Relaxed structures: Ge0.875Sn0.125/Si0.15625Ge0.84375 on Ge0.9Sn0.1(001)

Each layer is strained to the substrate's lattice, and an alloy is one quasirandom cell.

Bulk Si0.15625Ge0.84375, strained in its (001) plane (27 Ge and 5 Si atoms), relaxed in r2SCAN+rVV10:
32
Lattice="8.1162 0 0 0 8.1162 0 0 0 11.0404" pbc="T T T"
Ge 4.062 0.004 0.695
Si 8.111 0.009 0.705
Ge 4.062 4.054 0.695
Ge 8.112 4.05 0.705
Ge 2.002 0.005 2.059
Ge 6.114 0.032 2.084
Ge 6.086 4.026 2.105
Ge 2.029 4.054 2.083
Ge 2.045 2.025 3.478
Si 6.072 2.025 3.478
Ge 2.017 6.092 3.457
Ge 6.099 6.09 3.457
Si 4.085 2.024 4.802
Ge 4.059 6.091 4.823
Ge 8.088 2.029 4.854
Ge -0.001 6.087 4.876
Ge 4.063 0.031 6.18
Si 8.112 0.005 6.204
Ge 4.063 4.026 6.181
Si 8.113 4.053 6.205
Ge 2.005 0.009 7.555
Ge 6.112 0.004 7.561
Ge 2.001 4.049 7.561
Ge 6.117 4.054 7.568
Ge 2.016 2.025 8.963
Ge 6.101 2.025 8.964
Ge 2.02 6.091 8.957
Ge 6.096 6.091 8.958
Ge 4.058 2.028 10.336
Ge 4.062 6.088 10.342
Ge 0 2.001 10.375
Ge 8.111 6.115 10.38

A superlattice of the two layers (83 Ge, 8 Si and 5 Sn atoms), relaxed in r2SCAN:
96
Lattice="8.1162 0 0 0 8.1162 0 0 0 33.9216" pbc="T T T"
Ge 4.082 4.02 0.729
Ge 8.096 4.077 0.734
Ge 4.073 0.031 0.76
Ge 8.107 8.089 0.754
Ge 2.024 4.067 2.092
Ge 2.022 8.1 2.146
Ge 6.097 4.063 2.176
Ge 6.1 8.103 2.183
Ge 1.947 2.052 3.465
Ge 6.179 2.026 3.561
Ge 2.049 6.054 3.557
Ge 6.074 6.081 3.617
Ge 0.053 2.046 4.992
Sn 4.016 2.042 5.003
Ge 0.029 6.065 4.973
Ge 4.036 6.057 5.044
Ge 0.029 4.07 6.435
Ge 0.108 8.101 6.351
Ge 3.938 8.035 6.473
Ge 4.044 4.119 6.558
Sn 6.117 0.051 7.855
Ge 6.13 4.028 7.867
Ge 1.999 4.09 7.946
Ge 1.986 8.078 7.937
Ge 1.946 2.028 9.305
Ge 6.184 2.128 9.378
Ge 2.009 6.083 9.425
Sn 6.091 6.011 9.514
Ge 0.029 2.054 10.846
Sn 4.043 2.053 10.857
Ge 0.108 6.075 10.943
Ge 3.939 6.068 10.965
Ge 0.023 0.005 12.28
Ge 0.049 4.063 12.318
Ge 4.009 4.124 12.44
Ge 4.035 8.053 12.387
Ge 6.128 4.094 13.73
Ge 6.122 8.084 13.714
Ge 1.984 4.069 13.826
Ge 1.993 8.11 13.766
Ge 6.177 2.024 15.074
Ge 1.935 2.015 15.15
Ge 1.995 6.106 15.23
Ge 6.119 6.096 15.191
Sn 4.075 2.027 16.593
Ge 8.095 1.995 16.604
Ge 4.07 6.096 16.597
Ge 8.101 6.123 16.661
Si 8.099 0.016 18.021
Ge 8.102 4.044 18.01
Ge 4.07 4.148 18.08
Ge 4.071 8.033 18.089
Ge 6.13 0.017 19.45
Ge 2.011 4.07 19.425
Ge 1.983 8.109 19.406
Ge 6.103 4.045 19.464
Ge 2.046 2.028 20.816
Si 6.07 2.028 20.826
Ge 1.987 6.092 20.825
Ge 6.126 6.091 20.839
Si 4.083 2.026 22.154
Ge 8.089 2.031 22.206
Ge 4.055 6.091 22.173
Ge 0.001 6.087 22.275
Ge 4.061 0.032 23.54
Ge 4.061 4.027 23.541
Si 8.113 0.014 23.578
Si 8.113 4.045 23.58
Ge 2.006 0.012 24.927
Ge 6.11 0.007 24.933
Ge 2.001 4.046 24.934
Ge 6.115 4.051 24.94
Ge 2.016 2.025 26.341
Ge 6.099 2.025 26.343
Ge 2.018 6.09 26.332
Ge 6.097 6.091 26.334
Ge 4.056 2.028 27.713
Ge 4.061 6.086 27.72
Ge 0.002 2.001 27.761
Ge 8.113 6.114 27.767
Ge 4.059 0.006 29.111
Si 8.114 0.009 29.138
Ge 4.06 4.049 29.116
Ge 8.113 4.047 29.144
Ge 2.01 0.005 30.495
Ge 6.104 0.033 30.505
Ge 2.039 4.048 30.523
Ge 6.076 4.019 30.539
Ge 2.054 2.019 31.931
Si 6.064 2.015 31.917
Ge 2.036 6.092 31.895
Ge 6.08 6.094 31.876
Si 4.094 2.015 33.273
Ge 8.081 2.021 33.284
Ge 4.07 6.095 33.296
Ge 8.105 6.088 33.258
